Relaxed structures from a DFT study of the reaction N-H* + Hf(MeCp)2Me(OMe) → N-Hf(MeCp)2(OMe)* + CH4 (first ligand exchange) on β-Si3N4(0001) with 6.0 NH2 and 6.0 NH per nm²

They can include metastable forms and reference structures, such as a clean host or a free molecule. Learned potentials proposed many of the starting structures, and made any amorphous part.

A slab (C13H61HfN69OSi45), relaxed in r2SCAN+rVV10 with the first 60 atoms held:
190
Lattice="13.1581 0 0 -6.5791 11.3953 0 0 0 30" pbc="T T F"
H 10.907 0.976 6
H 6.859 1.361 6
H 1.971 1.461 6
H 4.328 4.775 6
H 0.28 5.159 6
H 8.55 5.26 6
H -2.251 8.573 6
H 6.859 8.958 6
H 1.971 9.058 6
H 4.546 1.866 6.36
H -0.657 2.727 6.36
H 9.269 3.005 6.359
H -2.033 5.664 6.36
H 5.922 6.525 6.36
H 2.689 6.803 6.359
H 4.546 9.463 6.36
H -0.657 10.323 6.36
H -3.89 10.602 6.359
N 8.772 0 7.197
Si 10.487 0.212 7.197
Si 7.731 1.379 7.197
Si 1.52 2.207 7.197
N -0.203 2.392 7.197
N 4.609 2.426 7.197
N 8.752 2.779 7.197
N 2.193 3.798 7.197
Si 3.908 4.011 7.197
Si 1.152 5.177 7.197
Si 8.099 6.006 7.197
N -1.97 6.225 7.197
N 6.376 6.191 7.197
N 2.173 6.577 7.197
N -4.386 7.597 7.197
Si -2.672 7.809 7.197
Si 7.731 8.975 7.197
Si 1.52 9.804 7.197
N -0.203 9.989 7.197
N 4.609 10.023 7.197
N -4.406 10.375 7.197
N 4.386 0 8.649
N 10.985 1.02 8.649
N 1.97 1.372 8.649
N 6.783 1.406 8.649
Si 5.059 1.591 8.649
Si -1.152 2.42 8.649
Si 9.251 3.586 8.649
N -2.193 3.799 8.649
N 4.406 4.818 8.649
N 0.203 5.205 8.649
N 8.549 5.171 8.649
Si -1.52 5.389 8.649
Si 5.427 6.218 8.649
Si 2.672 7.384 8.649
N 4.386 7.597 8.649
N -2.173 8.617 8.649
N 1.97 8.969 8.649
N 6.782 9.003 8.649
Si 5.059 9.188 8.649
Si -1.152 10.017 8.649
Si -3.908 11.183 8.649
Si 10.49 0.199 10.099
Si 7.739 1.385 10.1
Si 1.506 2.209 10.101
N -0.219 2.392 10.095
N 4.615 2.414 10.094
N 8.763 2.787 10.092
N 2.192 3.8 10.13
Si 3.912 3.999 10.1
Si 1.159 5.191 10.102
Si 8.084 6.006 10.1
N -1.962 6.209 10.097
N 6.358 6.191 10.096
N 2.179 6.595 10.101
N -4.386 7.597 10.126
Si -2.664 7.796 10.096
Si 7.738 8.986 10.096
Si 1.509 9.798 10.119
N -0.216 9.987 10.095
N 4.613 10.007 10.096
N -4.399 10.388 10.091
N 2.194 11.39 10.129
N 6.793 1.418 11.548
N 8.532 5.168 11.548
N -2.162 8.6 11.544
N 6.789 9.011 11.544
Si -3.909 11.198 11.55
N 4.388 0 11.647
N 10.988 1.003 11.551
N 1.958 1.376 11.552
Si 5.077 1.588 11.554
Si -1.162 2.405 11.557
Si 9.245 3.595 11.554
N 4.404 4.804 11.556
N 0.215 5.216 11.557
Si -1.505 5.384 11.561
Si 5.412 6.207 11.557
Si 2.658 7.403 11.569
N 1.942 8.972 11.591
Si 5.071 9.186 11.56
Si -1.157 10.007 11.556
N 10.965 3.796 11.656
N 4.381 7.598 11.666
N -0.155 2.402 12.938
N 4.573 2.456 12.939
N 8.733 2.733 12.937
N 6.417 6.202 12.94
N -2.006 6.257 12.948
N 4.562 10.06 12.947
N -4.411 10.32 12.923
Si 10.461 0.24 13.013
Si 7.714 1.362 13.016
Si 1.541 2.197 13.018
Si 3.898 4.021 13.016
Si 1.14 5.146 13.02
Si 8.113 5.993 13.009
N 2.171 6.513 12.954
Si -2.693 7.824 12.995
Si 7.736 8.947 12.991
N -0.165 10.027 12.951
N 8.77 7.578 13.147
Si 1.534 9.803 13.086
N 8.766 0.003 13.164
N 2.194 3.789 13.185
H 4.173 1.822 13.628
H 9.49 2.685 13.62
H -0.494 3.081 13.619
H -2.452 5.626 13.615
H 2.943 6.433 13.617
H 6.103 6.906 13.608
H 4.129 9.426 13.618
H -3.651 10.252 13.602
H -0.484 10.761 13.585
N 10.862 1.164 14.416
N 6.728 1.252 14.422
N 2.107 1.364 14.425
N 4.334 4.931 14.43
N 0.131 5.042 14.418
N 8.685 5.179 14.424
H 1.774 7.995 14.362
N -2.309 8.793 14.364
N 6.741 8.86 14.388
H -1.36 9.13 14.424
H 5.32 5.12 14.549
N 1.981 8.984 14.541
H 6.083 9.611 14.508
H 1.797 0.411 14.552
H 11.825 1.38 14.626
H 8.372 4.231 14.578
H -0.565 5.755 14.577
H 6.088 1.993 14.657
H 7.191 0.836 15.221
H 10.314 0.942 15.236
H 2.031 1.895 15.282
H 3.928 4.563 15.281
H 0.591 4.759 15.269
H 8.63 5.731 15.27
H -2.662 8.474 15.254
H 7.21 8.648 15.257
H -0.456 7.834 15.548
H 4.603 7.767 15.514
H 4.801 10.467 15.625
H -1.114 10.712 15.987
C 4.451 8.389 16.383
C 4.571 9.798 16.439
C -0.065 8.044 16.528
Hf 2.145 9.29 16.598
O 1.75 11.211 16.665
H 1.255 6.281 16.868
C -1.226 10.345 17.008
H -2.278 10.077 17.142
H 7.544 1.635 17.206
C 0.856 7.22 17.222
C -0.33 9.188 17.313
C 8.331 0.931 17.503
H 9.289 1.467 17.452
C 4.074 7.945 17.669
H -1.01 11.175 17.682
C 4.277 10.206 17.759
H 3.905 6.917 17.957
H 4.279 11.224 18.121
C 1.143 7.839 18.456
C 0.442 9.06 18.5
C 3.979 9.068 18.534
H 8.156 0.654 18.55
H 1.792 7.454 19.223
H 0.464 9.782 19.305
C 3.719 9.053 20.006
H 2.825 9.618 20.283
H 3.6 8.036 20.379
H 4.56 9.498 20.544

A slab (C13H61HfN69OSi45), relaxed in r2SCAN+rVV10 with the first 60 atoms held:
190
Lattice="13.1581 0 0 -6.5791 11.3953 0 0 0 30" pbc="T T F"
H 10.907 0.976 6
H 6.859 1.361 6
H 1.971 1.461 6
H 4.328 4.775 6
H 0.28 5.159 6
H 8.55 5.26 6
H -2.251 8.573 6
H 6.859 8.958 6
H 1.971 9.058 6
H 4.546 1.866 6.36
H -0.657 2.727 6.36
H 9.269 3.005 6.359
H -2.033 5.664 6.36
H 5.922 6.525 6.36
H 2.689 6.803 6.359
H 4.546 9.463 6.36
H -0.657 10.323 6.36
H -3.89 10.602 6.359
N 8.772 0 7.197
Si 10.487 0.212 7.197
Si 7.731 1.379 7.197
Si 1.52 2.207 7.197
N -0.203 2.392 7.197
N 4.609 2.426 7.197
N 8.752 2.779 7.197
N 2.193 3.798 7.197
Si 3.908 4.011 7.197
Si 1.152 5.177 7.197
Si 8.099 6.006 7.197
N -1.97 6.225 7.197
N 6.376 6.191 7.197
N 2.173 6.577 7.197
N -4.386 7.597 7.197
Si -2.672 7.809 7.197
Si 7.731 8.975 7.197
Si 1.52 9.804 7.197
N -0.203 9.989 7.197
N 4.609 10.023 7.197
N -4.406 10.375 7.197
N 4.386 0 8.649
N 10.985 1.02 8.649
N 1.97 1.372 8.649
N 6.783 1.406 8.649
Si 5.059 1.591 8.649
Si -1.152 2.42 8.649
Si 9.251 3.586 8.649
N -2.193 3.799 8.649
N 4.406 4.818 8.649
N 0.203 5.205 8.649
N 8.549 5.171 8.649
Si -1.52 5.389 8.649
Si 5.427 6.218 8.649
Si 2.672 7.384 8.649
N 4.386 7.597 8.649
N -2.173 8.617 8.649
N 1.97 8.969 8.649
N 6.782 9.003 8.649
Si 5.059 9.188 8.649
Si -1.152 10.017 8.649
Si -3.908 11.183 8.649
N 8.774 0 10.133
Si 10.495 0.203 10.102
Si 7.74 1.39 10.101
Si 1.506 2.211 10.099
N -0.22 2.396 10.097
N 4.615 2.412 10.091
N 8.762 2.792 10.095
N 2.189 3.801 10.131
Si 3.911 3.998 10.097
Si 1.153 5.191 10.12
Si 8.084 6.008 10.098
N -1.956 6.208 10.101
N 6.362 6.198 10.088
N 2.174 6.593 10.096
N -4.384 7.597 10.133
Si -2.661 7.794 10.102
Si 7.738 8.987 10.101
Si 1.506 9.804 10.102
N -0.219 9.988 10.094
N 4.618 10.013 10.093
N -4.398 10.387 10.092
N 1.957 1.377 11.546
N 4.418 4.803 11.541
Si 5.406 6.216 11.539
Si -3.914 11.2 11.55
N 10.995 1.006 11.559
N 6.794 1.415 11.552
Si 5.074 1.582 11.55
Si -1.155 2.412 11.564
Si 9.246 3.604 11.556
N 0.225 5.229 11.597
N 8.525 5.176 11.553
Si -1.494 5.388 11.569
Si 2.659 7.4 11.558
N 4.377 7.603 11.637
N -2.161 8.592 11.558
N 1.945 8.974 11.559
N 6.792 9.02 11.554
Si 5.072 9.186 11.554
Si -1.163 10.004 11.556
N -2.195 11.391 11.643
N -2.191 3.801 11.666
N -0.139 2.422 12.944
N 4.571 2.445 12.93
N 8.752 2.719 12.933
N 6.409 6.25 12.913
N 2.196 6.522 12.949
N -0.16 10.021 12.939
N 4.56 10.049 12.939
N -4.409 10.323 12.929
Si 10.475 0.227 13.016
Si 7.718 1.359 13.016
Si 1.563 2.21 13.014
Si 3.916 4.022 13.002
Si 8.091 6.019 13.005
N -2.039 6.242 12.957
Si -2.691 7.83 13.02
Si 7.718 8.965 13.018
Si 1.533 9.809 13.02
Si 1.161 5.161 13.091
N 8.773 0.001 13.186
N 2.218 3.798 13.176
N 8.766 7.6 13.187
H 4.129 1.822 13.608
H 9.51 2.658 13.611
H -0.465 3.094 13.637
H -2.563 5.61 13.565
H 2.984 6.476 13.593
H 6.062 6.913 13.604
H 4.142 9.414 13.619
H -3.655 10.293 13.614
H -0.501 10.701 13.618
H -0.629 5.685 14.302
N 10.923 1.137 14.423
N 6.721 1.292 14.427
N 2.152 1.381 14.407
N 4.399 4.925 14.391
N 8.606 5.163 14.4
N -2.256 8.748 14.416
N 6.721 8.898 14.428
N 2.082 8.968 14.427
H 1.816 0.439 14.549
H 11.908 1.338 14.534
H 6.039 2.027 14.548
H 8.307 4.205 14.514
H 5.388 5.11 14.491
N 0.213 5.152 14.533
H 1.738 8.024 14.543
H -1.286 8.965 14.588
H 6.056 9.643 14.575
H 10.772 3.862 15.139
H 2.007 1.951 15.234
H 4.006 4.567 15.247
H 10.516 0.79 15.281
H 7.223 1.104 15.283
H 8.615 5.665 15.274
H -2.774 8.567 15.262
H 7.199 8.645 15.281
H 2.021 9.495 15.287
H 2.726 6.492 15.635
H -2.191 6.49 15.715
C -2.177 4.291 16.105
C -2.079 5.672 16.412
H -0.093 1.04 16.541
Hf 0.232 4.761 16.589
C 2.327 6.202 16.591
O 0.824 2.888 16.684
H 3.385 4.281 17.017
H 0.845 7.806 17.054
C 0.579 1.615 17.194
H 1.515 1.049 17.281
C -1.918 3.572 17.285
C 2.692 5.053 17.317
C 1.34 6.889 17.34
H 11.253 2.496 17.375
C -1.757 5.788 17.781
H 0.124 1.658 18.192
C -1.645 4.486 18.333
H -1.622 6.714 18.32
C 1.966 5.024 18.534
C 1.144 6.168 18.548
H 2.014 2.985 19.209
H 0.478 6.446 19.35
C 2.12 3.997 19.607
C -1.445 4.133 19.771
H -0.867 3.214 19.888
H 3.112 4.062 20.062
H 10.748 3.973 20.261
H -0.933 4.926 20.316
H 1.385 4.131 20.4

A slab (C13H61HfN69OSi45), relaxed in r2SCAN+rVV10 with the first 60 atoms held:
190
Lattice="13.1581 0 0 -6.5791 11.3953 0 0 0 30" pbc="T T F"
H 10.907 0.976 6
H 6.859 1.361 6
H 1.971 1.461 6
H 4.328 4.775 6
H 0.28 5.159 6
H 8.55 5.26 6
H -2.251 8.573 6
H 6.859 8.958 6
H 1.971 9.058 6
H 4.546 1.866 6.36
H -0.657 2.727 6.36
H 9.268 3.005 6.359
H -2.033 5.664 6.36
H 5.922 6.525 6.36
H 2.69 6.803 6.359
H 4.546 9.463 6.36
H -0.657 10.323 6.36
H -3.89 10.602 6.359
N 8.772 0 7.197
Si 10.487 0.212 7.197
Si 7.731 1.378 7.197
Si 1.52 2.207 7.197
N -0.203 2.392 7.197
N 4.609 2.426 7.197
N 8.752 2.779 7.197
N 2.193 3.798 7.197
Si 3.908 4.011 7.197
Si 1.152 5.177 7.197
Si 8.099 6.006 7.197
N -1.97 6.225 7.197
N 6.376 6.19 7.197
N 2.173 6.577 7.197
N -4.386 7.597 7.197
Si -2.672 7.809 7.197
Si 7.731 8.975 7.197
Si 1.52 9.804 7.197
N -0.203 9.989 7.197
N 4.609 10.023 7.197
N -4.406 10.375 7.197
N 4.386 0 8.649
N 10.985 1.02 8.649
N 1.97 1.372 8.649
N 6.782 1.406 8.649
Si 5.059 1.591 8.649
Si -1.152 2.42 8.649
Si 9.251 3.586 8.649
N -2.193 3.798 8.649
N 4.406 4.818 8.649
N 0.203 5.205 8.649
N 8.549 5.171 8.649
Si -1.52 5.39 8.649
Si 5.427 6.218 8.649
Si 2.672 7.384 8.649
N 4.386 7.597 8.649
N -2.173 8.617 8.649
N 1.97 8.969 8.649
N 6.782 9.003 8.649
Si 5.059 9.188 8.649
Si -1.152 10.017 8.649
Si -3.908 11.183 8.649
Si 10.49 0.199 10.098
Si 7.739 1.387 10.102
Si 1.506 2.21 10.101
N -0.217 2.395 10.093
N 4.615 2.414 10.095
N 8.762 2.789 10.094
N 2.191 3.802 10.132
Si 3.912 3.998 10.101
Si 1.158 5.193 10.104
Si 8.084 6.006 10.101
N -1.962 6.21 10.095
N 6.358 6.19 10.096
N 2.18 6.595 10.101
N -4.387 7.597 10.129
Si -2.665 7.796 10.097
Si 7.737 8.987 10.098
Si 1.507 9.798 10.118
N -0.218 9.987 10.095
N 4.611 10.007 10.094
N -4.4 10.389 10.092
N 2.192 11.391 10.129
N 10.993 1.003 11.546
N -2.167 8.599 11.546
N 6.788 9.017 11.548
N 4.386 0.002 11.643
N 1.956 1.379 11.554
N 6.796 1.425 11.556
Si 5.078 1.587 11.556
Si -1.161 2.407 11.554
Si 9.247 3.598 11.556
N -2.192 3.798 11.65
N 4.409 4.798 11.558
N 0.216 5.226 11.563
N 8.528 5.17 11.553
Si -1.506 5.386 11.559
Si 5.412 6.204 11.555
Si 2.659 7.404 11.568
N 1.937 8.971 11.591
Si 5.069 9.181 11.554
Si -1.162 10.007 11.555
Si -3.91 11.201 11.55
N 4.381 7.594 11.657
N -0.154 2.417 12.934
N 4.575 2.448 12.944
N 8.751 2.732 12.942
N 6.413 6.211 12.941
N -2.027 6.25 12.941
N -0.168 10.039 12.944
N 4.55 10.046 12.934
N -4.404 10.322 12.927
Si 10.469 0.23 13.004
Si 7.725 1.365 13.02
Si 1.539 2.205 13.019
Si 3.903 4.015 13.018
Si 1.146 5.154 13.024
Si 8.108 5.999 13.014
N 2.19 6.514 12.958
Si -2.703 7.822 12.997
Si 7.726 8.962 13.002
Si 1.527 9.812 13.081
N 8.771 0.007 13.156
N 2.198 3.794 13.188
N 8.757 7.589 13.163
H 4.171 1.815 13.633
H 9.51 2.676 13.622
H -0.5 3.081 13.626
H -2.475 5.618 13.606
H 2.978 6.403 13.598
H 6.094 6.911 13.609
H 4.112 9.428 13.614
H -3.642 10.255 13.602
H -0.502 10.749 13.596
H 1.91 8.004 14.35
N 10.916 1.118 14.412
N 6.755 1.271 14.45
N 2.1 1.369 14.426
N 4.341 4.924 14.429
N 0.132 5.079 14.422
N 8.676 5.179 14.427
N -2.277 8.77 14.366
N 6.722 8.908 14.399
H -1.301 9.023 14.41
H 1.799 0.412 14.547
H 5.324 5.133 14.543
H -0.581 5.788 14.514
N 1.983 9.011 14.536
H 6.056 9.66 14.501
H 11.899 1.3 14.558
H 8.373 4.225 14.561
H 6.122 2.029 14.658
H 10.473 0.726 15.232
H 4.522 7.873 15.173
H 7.285 0.971 15.261
H 2.017 1.897 15.284
H 3.951 4.547 15.283
H 0.611 4.906 15.294
H 8.602 5.717 15.279
H -2.62 8.449 15.26
H 7.184 8.693 15.271
H -0.386 7.669 15.831
H -0.836 10.343 15.902
C 4.264 8.097 16.194
H 5.201 10.09 16.539
Hf 2.099 9.354 16.587
O 2.398 11.286 16.647
C -0.186 8.331 16.659
C -0.41 9.735 16.686
H 9.192 1.926 16.771
H 3.025 6.344 16.772
C 4.627 9.254 16.914
C 3.466 7.295 17.038
C 9.487 1.013 17.302
H 10.584 0.992 17.339
H 6.698 0.953 17.63
C 0.409 7.966 17.878
C 0.015 10.228 17.939
H 0.709 6.969 18.161
C 4.086 9.162 18.227
H 9.12 1.079 18.331
C 3.381 7.944 18.297
C 6.446 0.237 18.414
H 5.41 0.427 18.708
C 0.555 9.144 18.662
H 4.869 10.99 19.031
H 2.862 7.575 19.169
H 7.076 0.439 19.281
C 4.281 10.13 19.35
H 0.976 9.202 19.656
H 3.333 10.505 19.746
H 4.811 9.654 20.179

A slab (C13H61HfN69OSi45), relaxed in r2SCAN+rVV10 with the first 60 atoms held:
190
Lattice="13.1581 0 0 -6.5791 11.3953 0 0 0 30" pbc="T T F"
H 10.907 0.976 6
H 6.859 1.361 6
H 1.971 1.461 6
H 4.328 4.775 6
H 0.28 5.159 6
H 8.55 5.26 6
H -2.251 8.573 6
H 6.859 8.958 6
H 1.971 9.058 6
H 4.546 1.866 6.36
H -0.657 2.727 6.36
H 9.268 3.005 6.359
H -2.033 5.664 6.36
H 5.922 6.525 6.36
H 2.69 6.803 6.359
H 4.546 9.463 6.36
H -0.657 10.323 6.36
H -3.89 10.602 6.359
N 8.772 0 7.197
Si 10.487 0.212 7.197
Si 7.731 1.378 7.197
Si 1.52 2.207 7.197
N -0.203 2.392 7.197
N 4.609 2.426 7.197
N 8.752 2.779 7.197
N 2.193 3.798 7.197
Si 3.908 4.011 7.197
Si 1.152 5.177 7.197
Si 8.099 6.006 7.197
N -1.97 6.225 7.197
N 6.376 6.19 7.197
N 2.173 6.577 7.197
N -4.386 7.597 7.197
Si -2.672 7.809 7.197
Si 7.731 8.975 7.197
Si 1.52 9.804 7.197
N -0.203 9.989 7.197
N 4.609 10.023 7.197
N -4.406 10.375 7.197
N 4.386 0 8.649
N 10.985 1.02 8.649
N 1.97 1.372 8.649
N 6.782 1.406 8.649
Si 5.059 1.591 8.649
Si -1.152 2.42 8.649
Si 9.251 3.586 8.649
N -2.193 3.798 8.649
N 4.406 4.818 8.649
N 0.203 5.205 8.649
N 8.549 5.171 8.649
Si -1.52 5.39 8.649
Si 5.427 6.218 8.649
Si 2.672 7.384 8.649
N 4.386 7.597 8.649
N -2.173 8.617 8.649
N 1.97 8.969 8.649
N 6.782 9.003 8.649
Si 5.059 9.188 8.649
Si -1.152 10.017 8.649
Si -3.908 11.183 8.649
N 8.776 0.002 10.14
Si 10.5 0.205 10.126
Si 7.74 1.39 10.104
Si 1.501 2.207 10.101
N -0.225 2.389 10.1
N 4.621 2.413 10.095
N 8.764 2.791 10.097
N 2.193 3.797 10.135
Si 3.916 3.997 10.102
Si 1.161 5.188 10.096
Si 8.086 6.003 10.103
N -1.964 6.212 10.092
N 6.363 6.187 10.093
N 2.185 6.585 10.084
N 8.772 7.595 10.135
Si -2.666 7.798 10.101
Si 7.737 8.986 10.104
Si 1.507 9.807 10.1
N -0.218 9.994 10.091
N 4.621 10.013 10.097
N -4.4 10.388 10.093
N 0.217 5.224 11.549
Si 2.683 7.401 11.533
N 1.945 8.962 11.545
Si -1.168 10.014 11.548
N 4.382 0.006 11.637
N 11.001 0.985 11.606
N 1.942 1.374 11.553
N 6.801 1.424 11.564
Si 5.08 1.588 11.555
Si -1.167 2.4 11.566
Si 9.249 3.597 11.561
N 4.422 4.793 11.558
N 8.525 5.168 11.56
Si -1.506 5.387 11.551
Si 5.419 6.205 11.553
N 4.396 7.597 11.629
N -2.168 8.603 11.553
N 6.797 9.02 11.561
Si 5.077 9.187 11.559
Si -3.914 11.2 11.552
N -2.191 3.798 11.655
N 4.556 2.444 12.938
N -0.151 2.458 12.949
N 8.777 2.702 12.942
N 6.419 6.227 12.94
N -2.037 6.252 12.926
N 2.234 6.484 12.894
N -0.163 10.047 12.92
N 4.549 10.02 12.949
N -4.399 10.32 12.93
Si 7.735 1.345 13.027
Si 1.545 2.206 13.018
Si 3.904 4.02 13.021
Si 1.167 5.165 12.994
Si 8.113 6.014 13.017
Si -2.687 7.833 13.016
Si 7.722 8.968 13.025
Si 1.526 9.789 13.01
Si 10.495 0.209 13.113
N 2.197 3.794 13.194
N 8.768 7.601 13.189
N 2.195 11.372 13.211
H 4.125 1.807 13.608
H 9.527 2.666 13.63
H -0.439 3.209 13.577
H -2.471 5.622 13.6
H 2.993 6.436 13.572
H 6.075 6.903 13.621
H 4.172 9.365 13.63
H -3.658 10.303 13.629
H -0.501 10.718 13.608
H 11.883 1.502 14.268
H 1.723 7.857 14.268
N 2.117 1.346 14.401
N 6.719 1.324 14.428
N 4.347 4.919 14.43
N 0.15 5.2 14.384
N 8.674 5.159 14.41
H -0.534 5.947 14.398
N -2.229 8.724 14.423
N 1.996 8.828 14.357
H 1.726 0.426 14.547
N 11.026 1.008 14.549
H 6.027 2.058 14.493
H 8.352 4.207 14.509
H -1.248 8.94 14.536
N 6.737 8.925 14.451
H 5.326 5.126 14.566
H 6.152 9.735 14.618
H 7.197 1.19 15.308
H 2.06 1.883 15.254
H -1.642 3.882 15.332
H 3.91 4.602 15.284
H 0.64 5.143 15.265
H 8.627 5.667 15.282
H -2.636 8.39 15.285
H 7.277 8.71 15.28
H 1.77 9.178 15.275
H 2.039 11.115 15.574
H 4.071 9.388 15.85
H 0.992 3.266 16.091
C -1.802 3.514 16.333
H 9.13 3.383 16.471
C 2.594 10.94 16.483
Hf 11.171 1.007 16.639
C 3.701 10.057 16.612
O -0.142 0.388 16.777
C 10.095 3.257 16.939
H 1.895 0.564 16.998
C 0.679 3.416 17.123
C -0.793 3.231 17.276
C 1.032 0.045 17.432
H 0.971 4.43 17.418
H -5.347 10.364 17.354
C 9.018 0.226 17.7
H 5.97 8.975 17.72
H 1.231 2.724 17.759
H 8.271 0.973 17.916
C 4.219 10.183 17.916
C 10.333 2.834 18.262
H 0.994 0.298 18.501
C -1.431 2.775 18.458
C 5.319 9.366 18.501
C 3.464 11.18 18.577
H 9.584 2.567 18.99
H 4.904 8.512 19.044
H 5.927 9.938 19.203
H -0.925 2.464 19.362
H 10.204 0.12 19.592
